Relaxed structures from a DFT study of interstitial Cu at the Σ7 (321)[-111] symmetric tilt grain boundary in diamond-cubic Si

They can include metastable forms and reference structures, such as a clean host or a free molecule. Learned potentials proposed many of the starting structures, and made any amorphous part.

A periodic cell (CuSi252, net moment 1 μB), relaxed in r2SCAN:
253
Lattice="12.5729 -5.8805 0 3.1432 11.7609 0 0 0 30.6674" pbc="T T T"
Si 6.667 -1.764 0.159
Si 3.523 4.115 0.157
Si 12.956 4.115 0.156
Si 5.868 0.26 0.954
Si 2.726 6.139 0.952
Si 12.156 6.138 0.951
Si 3.548 0.433 1.09
Si 12.978 0.432 1.088
Si 9.835 6.317 1.092
Si 13.003 -3.335 1.225
Si 9.86 2.56 1.229
Si 6.716 8.432 1.232
Si 2.765 2.529 1.684
Si 12.196 2.529 1.68
Si 9.051 8.413 1.686
Si 9.783 -1.369 2.03
Si 6.64 4.511 2.038
Si 3.498 10.388 2.036
Si 12.115 -1.384 2.193
Si 8.971 4.508 2.208
Si 5.829 10.384 2.206
Si 12.248 -5.076 2.726
Si 9.103 0.812 2.712
Si 5.96 6.688 2.729
Si 6.779 0.826 2.985
Si 3.636 6.704 2.985
Si 13.066 6.705 2.981
Si 9.037 -2.962 3.601
Si 5.894 2.918 3.612
Si 2.753 8.797 3.61
Si 6.691 -2.928 3.807
Si 3.549 2.948 3.805
Si 12.981 2.948 3.796
Si 12.981 -0.895 4.347
Si 3.551 -0.884 4.365
Si 5.919 -0.821 4.437
Si 9.836 4.999 4.365
Si 2.777 5.054 4.433
Si 12.207 5.054 4.426
Si 0.43 1.22 4.987
Si 9.86 1.232 4.962
Si 6.714 7.103 4.99
Si 2.768 1.206 5.149
Si 12.2 1.194 5.12
Si 9.053 7.088 5.147
Si 12.214 -2.576 5.787
Si 9.854 -2.528 5.761
Si 6.712 3.349 5.778
Si 9.071 3.306 5.792
Si 3.57 9.228 5.776
Si 5.928 9.186 5.795
Si 9.065 -0.426 6.462
Si 5.921 5.44 6.502
Si 15.353 5.438 6.499
Si 6.708 -0.411 6.593
Si 3.565 5.461 6.59
Si 12.994 5.458 6.58
Si 9.058 -4.19 7.234
Si 3.563 1.641 7.319
Si 13.001 1.622 7.28
Si 5.918 1.697 7.267
Si 9.846 7.522 7.317
Si 2.784 7.57 7.261
Si 13 -2.154 7.972
Si 5.92 -2.117 8.011
Si 9.857 3.727 7.977
Si 12.212 3.729 7.971
Si 2.781 3.762 8.016
Si 6.714 9.609 7.979
Si 2.785 -0.065 8.745
Si 12.217 -0.061 8.72
Si 0.425 -0.05 8.71
Si 9.855 -0.025 8.653
Si 6.707 5.83 8.713
Si 9.064 5.814 8.741
Si 9.843 -3.77 9.393
Si 12.201 -3.836 9.404
Si 9.064 2.049 9.417
Si 6.706 2.12 9.437
Si 5.943 7.928 9.427
Si 3.585 7.995 9.43
Si 9.042 -1.673 10.128
Si 13 4.141 10.134
Si 6.697 -1.687 10.188
Si 3.563 4.196 10.196
Si 5.912 4.192 10.246
Si 2.777 10.059 10.228
Si 12.213 6.26 10.77
Si 3.584 0.353 10.924
Si 13.033 0.371 10.89
Si 5.942 0.456 10.894
Si 9.862 6.223 10.918
Si 2.816 6.342 10.894
Si 12.979 -3.428 11.576
Si 9.836 2.448 11.596
Si 2.772 2.457 11.573
Si 12.208 2.455 11.573
Si 6.73 8.323 11.604
Si 9.111 8.338 11.612
Si 12.152 -1.327 12.26
Si 9.829 -1.25 12.305
Si 9.013 4.526 12.347
Si 5.901 10.4 12.335
Si 6.682 4.605 12.484
Si 3.575 10.463 12.457
Si 13.03 6.693 12.893
Si 12.23 -5.063 13.109
Si 6.724 0.928 13.076
Si 3.583 6.803 13.088
Si 9.086 0.839 13.155
Si 5.957 6.736 13.183
Si 6.948 -2.992 13.709
Si 3.649 2.887 13.69
Si 13.127 2.883 13.681
Si 9.275 -2.994 13.752
Si 5.946 2.974 14.056
Si 2.84 8.859 14.051
Si 5.948 -0.95 14.188
Si 2.707 4.948 14.194
Si 12.183 4.947 14.165
Si 3.671 -1.654 14.448
Si 12.962 -1.629 14.417
Si 9.914 4.214 14.466
Si 12.902 -3.978 15.137
Si 9.855 1.898 15.174
Si 6.77 7.807 15.171
Cu 10.844 -2.527 15.402
Si 2.672 1.797 15.501
Si 12.163 1.795 15.499
Si 9.093 7.671 15.503
Si 3.52 -0.235 16.268
Si 12.9 -0.25 16.31
Si 9.84 5.629 16.295
Si 5.854 -0.397 16.421
Si 2.66 5.451 16.442
Si 12.161 5.509 16.411
Si 5.816 3.344 16.573
Si 2.691 9.228 16.567
Si 9.034 -2.419 16.896
Si 6.669 -2.482 17.042
Si 3.474 3.365 17.03
Si 12.928 3.398 17.018
Si 12.169 -4.491 17.413
Si 9.051 1.4 17.414
Si 5.915 7.268 17.368
Si 3.57 7.266 17.535
Si 9.845 -4.485 17.645
Si 6.716 1.401 17.56
Si 6.59 5.091 18.071
Si 3.452 10.964 18.078
Si 2.636 -0.808 18.319
Si 9.727 -0.704 18.316
Si 8.92 5.086 18.336
Si 12.054 -0.785 18.39
Si 12.938 -2.892 18.975
Si 9.801 2.999 18.974
Si 6.659 8.859 18.958
Si 12.153 2.964 19.149
Si 2.712 2.949 19.161
Si 9.01 8.844 19.158
Si 5.858 0.908 19.723
Si 2.734 6.793 19.717
Si 3.488 0.839 19.783
Si 12.941 0.867 19.804
Si 9.768 6.732 19.798
Si 12.136 6.76 19.78
Si 5.843 4.678 20.341
Si 15.272 4.676 20.348
Si 6.631 -1.179 20.526
Si 8.972 -1.164 20.5
Si 3.504 4.694 20.498
Si 12.933 4.676 20.532
Si 12.128 -3.332 21.145
Si 8.991 2.556 21.147
Si 5.853 8.433 21.133
Si 9.768 -3.287 21.186
Si 6.63 2.597 21.153
Si 3.495 8.477 21.154
Si 2.707 0.43 21.945
Si 0.349 0.455 21.863
Si 6.633 6.338 21.862
Si 12.144 0.442 21.962
Si 9.784 0.493 21.953
Si 8.989 6.317 21.957
Si 12.929 -1.674 22.623
Si 9.784 4.209 22.63
Si 6.637 10.084 22.627
Si 5.845 -1.62 22.69
Si 12.141 4.242 22.696
Si 2.712 4.256 22.671
Si 5.846 2.17 23.338
Si 2.707 8.047 23.34
Si 8.988 -3.716 23.361
Si 3.492 2.133 23.366
Si 12.928 2.128 23.392
Si 9.776 8.018 23.377
Si 6.633 0.086 24.111
Si 8.995 0.079 24.135
Si 5.85 5.94 24.074
Si 15.281 5.938 24.075
Si 3.49 5.959 24.1
Si 12.92 5.956 24.112
Si 12.143 -2.106 24.792
Si 9.784 -2.031 24.791
Si 6.64 3.847 24.778
Si 8.998 3.777 24.798
Si 3.497 9.725 24.779
Si 5.852 9.654 24.793
Si 2.714 1.695 25.545
Si 12.938 -4.179 25.594
Si 9.796 1.717 25.637
Si 12.145 1.691 25.566
Si 6.65 7.582 25.597
Si 8.999 7.579 25.553
Si 3.475 -0.444 26.248
Si 12.907 -0.45 26.255
Si 5.832 -0.34 26.281
Si 9.763 5.44 26.252
Si 2.692 5.535 26.275
Si 12.121 5.534 26.283
Si 6.639 -2.442 26.929
Si 3.497 3.434 26.925
Si 5.866 3.437 26.948
Si 12.928 3.434 26.934
Si 2.724 9.316 26.949
Si 9.009 -2.443 26.956
Si 9.83 -4.526 27.69
Si 6.686 1.358 27.692
Si 3.544 7.234 27.686
Si 12.156 -4.6 27.821
Si 9.01 1.289 27.849
Si 5.868 7.162 27.823
Si 2.684 -0.912 28.424
Si 12.114 -0.916 28.429
Si 8.971 4.972 28.427
Si 9.757 -0.842 28.521
Si 6.613 5.037 28.515
Si 3.471 10.917 28.514
Si 2.566 3.011 29.019
Si 11.994 3.01 29.024
Si 8.851 8.895 29.023
Si 12.857 -2.969 29.394
Si 9.713 2.925 29.407
Si 6.569 8.797 29.395
Si 3.51 0.957 29.517
Si 12.941 0.955 29.516
Si 9.797 6.84 29.519
Si 5.778 1.669 29.798
Si 2.638 7.546 29.794
Si 12.068 7.547 29.797
Si 8.975 -1.912 30.503
Si 5.832 3.971 30.504
Si 2.691 9.849 30.502

A periodic cell (CuSi252, net moment 1 μB), relaxed in r2SCAN:
253
Lattice="12.5729 -5.8805 0 3.1432 11.7609 0 0 0 30.6674" pbc="T T T"
Si 6.673 -1.765 0.161
Si 3.531 4.114 0.161
Si 12.96 4.116 0.163
Si 5.874 0.26 0.954
Si 2.731 6.138 0.954
Si 12.159 6.14 0.954
Si 3.553 0.431 1.09
Si 12.984 0.434 1.097
Si 9.838 6.313 1.091
Si 13.008 -3.324 1.234
Si 9.864 2.55 1.234
Si 6.721 8.425 1.226
Si 2.77 2.527 1.684
Si 12.2 2.53 1.69
Si 9.056 8.408 1.686
Si 9.788 -1.373 2.043
Si 6.645 4.505 2.039
Si 3.502 10.388 2.035
Si 12.12 -1.376 2.215
Si 8.976 4.502 2.208
Si 5.834 10.376 2.198
Si 12.249 -5.074 2.718
Si 9.108 0.805 2.733
Si 5.966 6.683 2.73
Si 6.783 0.82 2.989
Si 3.641 6.7 2.987
Si 13.068 6.701 2.988
Si 9.041 -2.968 3.616
Si 5.899 2.913 3.614
Si 2.755 8.794 3.607
Si 6.695 -2.938 3.808
Si 3.553 2.941 3.804
Si 12.981 2.945 3.812
Si 3.555 -0.901 4.354
Si 12.983 -0.891 4.375
Si 5.924 -0.831 4.437
Si 2.781 5.048 4.434
Si 9.839 4.99 4.368
Si 12.209 5.053 4.439
Si 0.431 1.219 4.971
Si 9.861 1.216 4.995
Si 6.72 7.094 4.992
Si 2.77 1.185 5.128
Si 12.2 1.2 5.154
Si 9.059 7.08 5.154
Si 12.216 -2.587 5.803
Si 9.857 -2.541 5.783
Si 6.713 3.34 5.781
Si 9.072 3.299 5.799
Si 3.572 9.223 5.77
Si 5.933 9.177 5.794
Si 9.068 -0.449 6.507
Si 5.926 5.432 6.507
Si 15.352 5.44 6.476
Si 6.71 -0.426 6.596
Si 3.567 5.448 6.59
Si 12.995 5.459 6.597
Si 2.776 7.562 7.247
Si 9.066 -4.193 7.274
Si 3.565 1.609 7.292
Si 12.993 1.629 7.325
Si 5.919 1.682 7.263
Si 9.853 7.513 7.326
Si 13.002 -2.172 7.992
Si 5.93 -2.126 8.022
Si 2.784 3.718 7.982
Si 9.854 3.719 7.984
Si 12.206 3.752 8.012
Si 6.719 9.596 7.98
Si 2.79 -0.079 8.738
Si 9.853 -0.061 8.718
Si 12.213 -0.084 8.747
Si 0.427 -0.044 8.672
Si 6.712 5.822 8.72
Si 9.074 5.807 8.753
Si 12.213 -3.853 9.441
Si 9.855 -3.773 9.446
Si 9.063 2.033 9.418
Si 6.709 2.105 9.432
Si 5.925 7.917 9.419
Si 3.566 7.975 9.411
Si 3.568 4.13 10.146
Si 2.741 10.065 10.143
Si 6.714 -1.693 10.201
Si 5.918 4.174 10.242
Si 12.971 4.174 10.195
Si 9.062 -1.699 10.252
Si 2.795 6.253 10.797
Si 3.602 0.341 10.914
Si 13.012 0.314 10.926
Si 5.959 0.449 10.905
Si 9.874 6.224 10.931
Si 12.232 6.323 10.901
Si 13.004 -3.473 11.624
Si 2.797 2.432 11.586
Si 9.831 2.43 11.591
Si 12.193 2.422 11.573
Si 6.712 8.319 11.589
Si 9.078 8.33 11.582
Si 9.036 4.514 12.341
Si 3.564 10.435 12.329
Si 5.89 10.403 12.313
Si 12.167 -1.386 12.362
Si 9.839 -1.283 12.486
Si 6.713 4.59 12.473
Si 3.634 6.658 12.925
Si 6.74 0.917 13.094
Si 13.002 6.794 13.089
Si 12.217 -5.084 13.2
Si 9.104 0.846 13.188
Si 5.976 6.716 13.155
Si 6.833 -2.99 13.69
Si 3.712 2.859 13.692
Si 13.133 2.854 13.655
Si 2.852 8.672 13.719
Si 9.121 -2.905 14.064
Si 5.996 2.974 14.061
Si 5.873 -0.935 14.189
Si 2.758 4.913 14.169
Si 12.215 4.919 14.19
Si 13.066 -1.686 14.478
Si 3.589 -1.641 14.464
Si 9.939 4.22 14.459
Cu 3.302 10.666 14.835
Si 13.013 -4.021 15.229
Si 9.9 1.924 15.179
Si 6.702 7.814 15.165
Si 2.756 1.791 15.521
Si 12.219 1.792 15.512
Si 9.015 7.668 15.491
Si 3.513 -0.248 16.317
Si 12.993 -0.248 16.292
Si 9.825 5.644 16.276
Si 5.843 -0.422 16.437
Si 2.744 5.533 16.395
Si 12.147 5.482 16.423
Si 8.985 -2.529 16.579
Si 5.845 3.357 16.572
Si 2.719 9.474 16.752
Si 6.645 -2.514 17.025
Si 3.508 3.422 17.021
Si 12.951 3.408 17.049
Si 9.063 1.398 17.38
Si 5.907 7.296 17.378
Si 12.205 -4.477 17.455
Si 6.724 1.396 17.543
Si 3.576 7.383 17.507
Si 9.871 -4.48 17.561
Si 9.749 -0.777 18.075
Si 6.595 5.113 18.07
Si 12.077 -0.774 18.339
Si 8.924 5.091 18.322
Si 3.445 11.057 18.321
Si 2.633 -0.779 18.382
Si 12.954 -2.857 18.987
Si 9.804 2.998 18.962
Si 6.665 8.877 18.969
Si 2.732 2.985 19.149
Si 12.152 2.981 19.163
Si 9.013 8.841 19.155
Si 5.88 0.923 19.718
Si 2.731 6.835 19.684
Si 12.153 6.798 19.725
Si 3.514 0.878 19.796
Si 12.933 0.878 19.787
Si 9.784 6.732 19.786
Si 8.996 -1.19 20.341
Si 5.848 4.696 20.338
Si 6.656 -1.175 20.495
Si 3.507 4.736 20.486
Si 12.932 4.714 20.529
Si 15.274 4.726 20.51
Si 6.639 2.613 21.15
Si 8.997 2.567 21.133
Si 5.855 8.443 21.138
Si 9.781 -3.271 21.154
Si 12.142 -3.306 21.155
Si 3.495 8.486 21.174
Si 9.789 0.473 21.856
Si 12.149 0.454 21.947
Si 6.643 6.349 21.86
Si 9.001 6.322 21.947
Si 0.363 0.509 21.954
Si 2.723 0.457 21.957
Si 12.937 -1.651 22.63
Si 9.787 4.215 22.628
Si 6.652 10.101 22.618
Si 5.864 -1.613 22.668
Si 2.721 4.28 22.663
Si 12.138 4.271 22.69
Si 8.997 -3.7 23.339
Si 5.857 2.182 23.336
Si 12.929 2.15 23.376
Si 3.504 2.159 23.372
Si 9.786 8.025 23.367
Si 2.71 8.052 23.351
Si 6.643 0.092 24.095
Si 9.004 0.072 24.069
Si 5.859 5.949 24.072
Si 3.498 5.968 24.108
Si 12.926 5.977 24.112
Si 15.288 5.971 24.134
Si 12.15 -2.091 24.798
Si 9.792 -2.022 24.776
Si 9.003 3.783 24.794
Si 6.647 3.856 24.779
Si 3.506 9.739 24.783
Si 5.864 9.666 24.787
Si 9.008 7.585 25.546
Si 12.947 -4.152 25.635
Si 2.723 1.711 25.551
Si 9.801 1.711 25.596
Si 12.15 1.707 25.552
Si 6.658 7.592 25.592
Si 3.485 -0.434 26.244
Si 9.768 5.444 26.249
Si 12.913 -0.432 26.255
Si 5.843 -0.335 26.27
Si 2.698 5.541 26.281
Si 12.125 5.547 26.282
Si 6.647 -2.438 26.924
Si 9.017 -2.435 26.947
Si 3.505 3.442 26.934
Si 5.873 3.443 26.949
Si 12.933 3.445 26.93
Si 2.731 9.323 26.951
Si 9.836 -4.516 27.692
Si 6.694 1.361 27.686
Si 3.551 7.241 27.689
Si 12.161 -4.586 27.847
Si 9.018 1.287 27.823
Si 5.876 7.167 27.819
Si 2.692 -0.908 28.421
Si 12.12 -0.906 28.429
Si 8.977 4.973 28.425
Si 9.763 -0.838 28.518
Si 6.621 5.042 28.516
Si 3.478 10.923 28.519
Si 2.571 3.013 29.025
Si 12.002 3.015 29.024
Si 8.86 8.897 29.02
Si 12.862 -2.954 29.41
Si 9.72 2.92 29.396
Si 6.578 8.799 29.39
Si 3.518 0.958 29.518
Si 12.946 0.96 29.523
Si 9.803 6.841 29.518
Si 5.788 1.668 29.795
Si 2.644 7.548 29.798
Si 12.072 7.552 29.799
Si 8.981 -1.908 30.507
Si 5.839 3.971 30.503
Si 2.695 9.85 30.503

A periodic cell (CuSi252, net moment 1 μB), relaxed in r2SCAN:
253
Lattice="12.5729 -5.8805 0 3.1432 11.7609 0 0 0 30.6674" pbc="T T T"
Si 6.672 -1.776 0.157
Si 3.53 4.104 0.156
Si 12.958 4.106 0.157
Si 5.874 0.25 0.951
Si 2.732 6.129 0.95
Si 12.161 6.13 0.954
Si 3.553 0.422 1.086
Si 12.983 0.425 1.091
Si 9.84 6.304 1.09
Si 13.008 -3.337 1.236
Si 9.863 2.542 1.231
Si 6.721 8.417 1.225
Si 2.771 2.519 1.683
Si 12.199 2.521 1.685
Si 9.056 8.399 1.684
Si 9.788 -1.381 2.04
Si 6.645 4.498 2.038
Si 3.501 10.381 2.032
Si 12.12 -1.384 2.209
Si 8.978 4.494 2.208
Si 5.833 10.369 2.196
Si 12.251 -5.084 2.731
Si 9.107 0.797 2.731
Si 5.965 6.676 2.729
Si 6.782 0.813 2.986
Si 3.64 6.695 2.984
Si 13.069 6.694 2.99
Si 9.042 -2.974 3.615
Si 5.9 2.907 3.615
Si 2.754 8.79 3.606
Si 6.695 -2.943 3.807
Si 3.553 2.937 3.804
Si 12.98 2.94 3.808
Si 3.553 -0.905 4.353
Si 12.984 -0.896 4.37
Si 5.922 -0.837 4.435
Si 2.781 5.045 4.434
Si 9.841 4.985 4.37
Si 12.211 5.046 4.444
Si 0.432 1.209 4.993
Si 9.86 1.211 4.994
Si 6.719 7.09 4.992
Si 2.772 1.182 5.132
Si 12.199 1.196 5.15
Si 9.059 7.076 5.153
Si 12.217 -2.588 5.8
Si 9.857 -2.544 5.784
Si 6.716 3.337 5.783
Si 9.076 3.295 5.804
Si 3.57 9.221 5.77
Si 5.93 9.174 5.794
Si 9.063 -0.452 6.505
Si 5.926 5.429 6.507
Si 15.356 5.429 6.512
Si 6.707 -0.43 6.594
Si 3.567 5.451 6.59
Si 12.998 5.454 6.604
Si 2.774 7.565 7.247
Si 9.065 -4.197 7.275
Si 3.568 1.61 7.296
Si 12.991 1.629 7.321
Si 5.925 1.68 7.267
Si 9.852 7.511 7.324
Si 13.002 -2.171 7.985
Si 5.926 -2.13 8.021
Si 2.784 3.722 7.982
Si 9.863 3.717 7.99
Si 12.217 3.75 8.028
Si 6.715 9.596 7.981
Si 0.426 -0.063 8.727
Si 2.787 -0.077 8.742
Si 9.846 -0.062 8.716
Si 12.203 -0.082 8.739
Si 6.715 5.823 8.719
Si 9.076 5.805 8.753
Si 9.852 -3.774 9.446
Si 12.211 -3.848 9.431
Si 9.08 2.036 9.433
Si 6.721 2.105 9.437
Si 5.918 7.916 9.418
Si 3.56 7.988 9.409
Si 3.571 4.137 10.146
Si 6.704 -1.696 10.203
Si 9.054 -1.702 10.25
Si 5.92 4.174 10.237
Si 12.998 4.181 10.211
Si 2.773 10.051 10.254
Si 2.771 6.259 10.764
Si 12.997 0.331 10.911
Si 3.593 0.351 10.915
Si 5.952 0.449 10.9
Si 9.876 6.225 10.931
Si 12.235 6.324 10.909
Si 12.985 -3.447 11.607
Si 2.782 2.446 11.575
Si 9.867 2.441 11.607
Si 12.245 2.443 11.61
Si 6.69 8.336 11.59
Si 9.062 8.325 11.585
Si 12.161 -1.363 12.344
Si 9.036 4.521 12.343
Si 5.881 10.42 12.325
Si 9.833 -1.286 12.483
Si 6.706 4.591 12.468
Si 3.562 10.456 12.485
Si 3.547 6.764 12.905
Si 6.746 0.92 13.08
Si 5.921 6.71 13.125
Si 13.028 6.789 13.089
Si 12.245 -5.049 13.182
Si 9.105 0.847 13.176
Si 6.834 -3.009 13.688
Si 3.713 2.879 13.675
Si 13.203 2.858 13.711
Si 9.122 -2.922 14.057
Si 5.996 2.972 14.05
Si 2.761 4.943 14.122
Si 2.934 8.8 14.067
Si 5.915 -0.939 14.184
Si 12.232 4.914 14.194
Si 3.639 -1.615 14.438
Si 13.069 -1.658 14.459
Si 9.953 4.214 14.452
Si 6.695 7.846 15.135
Si 13.007 -3.962 15.174
Si 9.887 1.914 15.169
Cu 4.346 7.204 15.24
Si 2.746 1.8 15.491
Si 12.196 1.792 15.509
Si 9.013 7.644 15.497
Si 3.531 -0.233 16.287
Si 13.013 -0.23 16.276
Si 9.827 5.623 16.28
Si 5.854 -0.421 16.426
Si 2.773 5.512 16.4
Si 12.147 5.466 16.428
Si 8.974 -2.543 16.565
Si 5.858 3.342 16.561
Si 2.672 9.318 16.646
Si 6.634 -2.521 17.019
Si 3.527 3.394 17.004
Si 12.916 3.378 17.062
Si 12.2 -4.483 17.39
Si 9.069 1.382 17.374
Si 5.901 7.277 17.402
Si 6.735 1.385 17.542
Si 9.867 -4.488 17.55
Si 3.557 7.344 17.616
Si 9.756 -0.795 18.058
Si 6.593 5.089 18.07
Si 3.436 11.004 18.15
Si 2.624 -0.791 18.33
Si 12.09 -0.801 18.314
Si 8.921 5.071 18.323
Si 12.954 -2.893 18.958
Si 9.79 2.974 18.966
Si 6.663 8.882 18.961
Si 2.731 2.963 19.129
Si 9.01 8.826 19.148
Si 12.132 2.951 19.173
Si 5.871 0.901 19.706
Si 12.152 6.78 19.712
Si 12.909 0.843 19.791
Si 3.501 0.853 19.771
Si 9.781 6.717 19.778
Si 2.703 6.777 19.757
Si 9 -1.209 20.328
Si 5.845 4.672 20.337
Si 15.275 4.691 20.389
Si 6.657 -1.191 20.486
Si 3.506 4.685 20.502
Si 12.933 4.693 20.507
Si 9.78 -3.292 21.143
Si 12.141 -3.334 21.129
Si 8.984 2.542 21.133
Si 6.627 2.587 21.148
Si 5.849 8.427 21.126
Si 3.49 8.479 21.163
Si 2.715 0.434 21.935
Si 9.779 0.449 21.855
Si 0.355 0.463 21.887
Si 6.64 6.333 21.85
Si 8.999 6.305 21.938
Si 12.136 0.425 21.95
Si 12.93 -1.684 22.619
Si 9.786 4.195 22.616
Si 6.649 10.083 22.607
Si 5.863 -1.632 22.659
Si 2.713 4.246 22.672
Si 12.141 4.252 22.674
Si 8.995 -3.72 23.329
Si 5.847 2.159 23.333
Si 2.706 8.042 23.341
Si 3.495 2.126 23.369
Si 12.924 2.129 23.367
Si 9.784 8.007 23.359
Si 6.636 0.071 24.092
Si 8.997 0.05 24.067
Si 5.856 5.933 24.063
Si 15.286 5.942 24.089
Si 3.495 5.952 24.096
Si 12.924 5.956 24.099
Si 12.146 -2.115 24.788
Si 9.787 -2.043 24.771
Si 6.644 3.838 24.77
Si 9.001 3.766 24.784
Si 5.862 9.65 24.778
Si 3.503 9.722 24.776
Si 2.716 1.686 25.547
Si 12.147 1.689 25.545
Si 9.005 7.568 25.539
Si 12.941 -4.182 25.608
Si 9.797 1.693 25.589
Si 6.656 7.576 25.584
Si 3.481 -0.454 26.242
Si 12.91 -0.452 26.244
Si 9.767 5.428 26.241
Si 5.839 -0.353 26.268
Si 2.696 5.528 26.271
Si 12.125 5.53 26.273
Si 6.644 -2.455 26.921
Si 9.014 -2.453 26.943
Si 3.5 3.426 26.924
Si 5.87 3.428 26.941
Si 12.93 3.428 26.923
Si 2.728 9.31 26.945
Si 9.834 -4.533 27.687
Si 6.691 1.346 27.68
Si 3.548 7.228 27.682
Si 12.159 -4.605 27.83
Si 9.016 1.272 27.818
Si 5.874 7.153 27.813
Si 2.69 -0.923 28.42
Si 12.12 -0.921 28.422
Si 8.976 4.959 28.419
Si 9.761 -0.853 28.511
Si 6.618 5.027 28.509
Si 3.475 10.909 28.513
Si 2.57 3.001 29.019
Si 12 3.003 29.019
Si 8.859 8.882 29.017
Si 12.861 -2.972 29.399
Si 9.718 2.906 29.391
Si 6.576 8.784 29.388
Si 3.517 0.946 29.513
Si 12.946 0.947 29.516
Si 9.803 6.826 29.516
Si 5.787 1.657 29.791
Si 2.643 7.537 29.792
Si 12.072 7.538 29.796
Si 8.981 -1.92 30.503
Si 5.839 3.96 30.5
Si 2.693 9.84 30.5
